Relaxed point defects in CoSi2 (Fm-3m)

Each is one defect in a periodic cell, named by the atoms that it adds and removes. Nearby atoms may have rearranged, and its site needn't be the most stable one. Unless it was free, the lattice is the bulk crystal's, which may come from another functional.

Rh in place of one Co atom (Co19RhSi40), relaxed in r2SCAN:
60
Lattice="-2.6575 5.315 7.9724 7.9724 5.315 2.6575 2.6575 5.315 -7.9724" pbc="T T T"
Si 4.048 6.706 -6.58
Si 3.986 6.648 -3.978
Si 6.636 9.297 -3.987
Si 9.237 9.238 -3.924
Co 2.654 5.315 -2.665
Co 5.315 7.972 -2.657
Co 7.955 10.63 -2.651
Si 1.393 9.238 -1.391
Si 1.329 3.995 -1.328
Si 3.985 3.99 -1.337
Si 1.329 6.635 -1.328
Si 3.985 6.639 -1.337
Si 6.644 6.648 -1.337
Si 3.994 9.297 -1.328
Si 6.636 9.305 -1.328
Si 9.3 9.305 -1.329
Si 6.636 11.954 -1.328
Si 9.3 11.955 -1.329
Rh 0 0 0
Co 2.668 2.671 0
Co 0 5.315 0
Co 5.309 5.315 -0.017
Co 2.668 7.959 0
Co 7.972 7.986 -0.01
Co 5.307 10.63 0.004
Co 7.972 13.274 -0.01
Si 1.328 3.995 1.329
Si 3.987 3.99 1.327
Si 1.328 6.635 1.329
Si 3.987 6.64 1.327
Si 6.582 6.706 1.265
Si 3.986 9.305 1.33
Si 6.645 9.31 1.328
Si 6.645 11.95 1.328
Si 3.986 11.955 1.33
Si 1.391 9.238 1.393
Co 0 2.671 2.668
Co 2.665 5.315 2.654
Co 0 7.959 2.668
Co 5.305 7.986 2.658
Co 2.664 10.63 2.674
Co 5.305 13.274 2.658
Si -1.327 3.99 3.987
Si 1.337 3.99 3.985
Si -1.327 6.64 3.987
Si 1.337 6.639 3.985
Si 3.978 6.648 3.986
Si 6.58 6.706 4.048
Si 1.328 9.297 3.994
Si 3.987 9.305 3.994
Si 6.643 9.31 3.985
Si 6.643 11.95 3.985
Si 3.987 11.954 3.994
Co 0.017 5.315 5.309
Co 2.657 7.972 5.315
Co 5.319 10.63 5.323
Si 1.337 6.648 6.644
Si -1.265 6.706 6.582
Si 3.987 9.297 6.636
Si 3.924 9.238 9.237

Rh in place of one Si atom (Co20RhSi39), relaxed in r2SCAN:
60
Lattice="-2.6575 5.315 7.9724 7.9724 5.315 2.6575 2.6575 5.315 -7.9724" pbc="T T T"
Rh 3.986 6.644 -6.644
Si 3.989 6.649 -3.965
Si 6.638 9.303 -3.982
Si 9.286 9.281 -3.995
Co 2.65 5.324 -2.68
Co 5.31 7.975 -2.664
Co 7.979 10.627 -2.662
Si 1.337 4.006 -1.344
Si 3.981 3.986 -1.338
Si 1.326 6.643 -1.328
Si 3.979 6.638 -1.328
Si 6.644 6.657 -1.329
Si 1.319 9.284 -1.35
Si 3.991 9.3 -1.323
Si 6.644 9.301 -1.329
Si 9.297 9.3 -1.335
Si 6.644 11.946 -1.329
Si 9.277 11.974 -1.319
Co 2.673 2.675 -0.015
Co 5.314 5.319 -0.015
Co 2.652 7.977 -0.003
Co 7.977 7.975 0.007
Co 5.308 10.627 0.005
Co 7.958 13.284 0.001
Si 1.329 4.008 1.329
Si 4.007 4.004 1.319
Si 1.329 6.644 1.329
Si 3.986 6.645 1.326
Si 6.634 6.629 1.305
Si 1.329 9.279 1.329
Si 4.001 9.281 1.337
Si 6.65 9.303 1.324
Si 4.008 11.953 1.326
Si 6.644 11.964 1.336
Co 5.338 7.964 2.65
Co -0.016 2.675 2.673
Co 2.661 5.31 2.652
Co 0.005 7.977 2.661
Co 2.673 10.612 2.673
Co 7.969 10.625 2.663
Co 5.292 13.279 2.665
Si -1.324 3.986 3.995
Si 1.32 4.006 4.001
Si -1.322 6.638 3.986
Si 1.332 6.643 3.986
Si 3.986 6.649 3.979
Si 6.622 6.639 3.989
Si 1.339 9.284 4.007
Si 3.995 9.302 3.981
Si 6.623 9.319 3.996
Si 3.996 11.944 4.01
Si 6.644 11.96 3.989
Co 0.008 5.324 5.338
Co 2.672 7.969 5.314
Co 5.316 10.633 5.33
Si -1.332 6.649 6.622
Si 1.353 6.659 6.634
Si 3.986 9.301 6.644
Si 3.977 9.302 9.306
Co 5.3 10.612 10.614
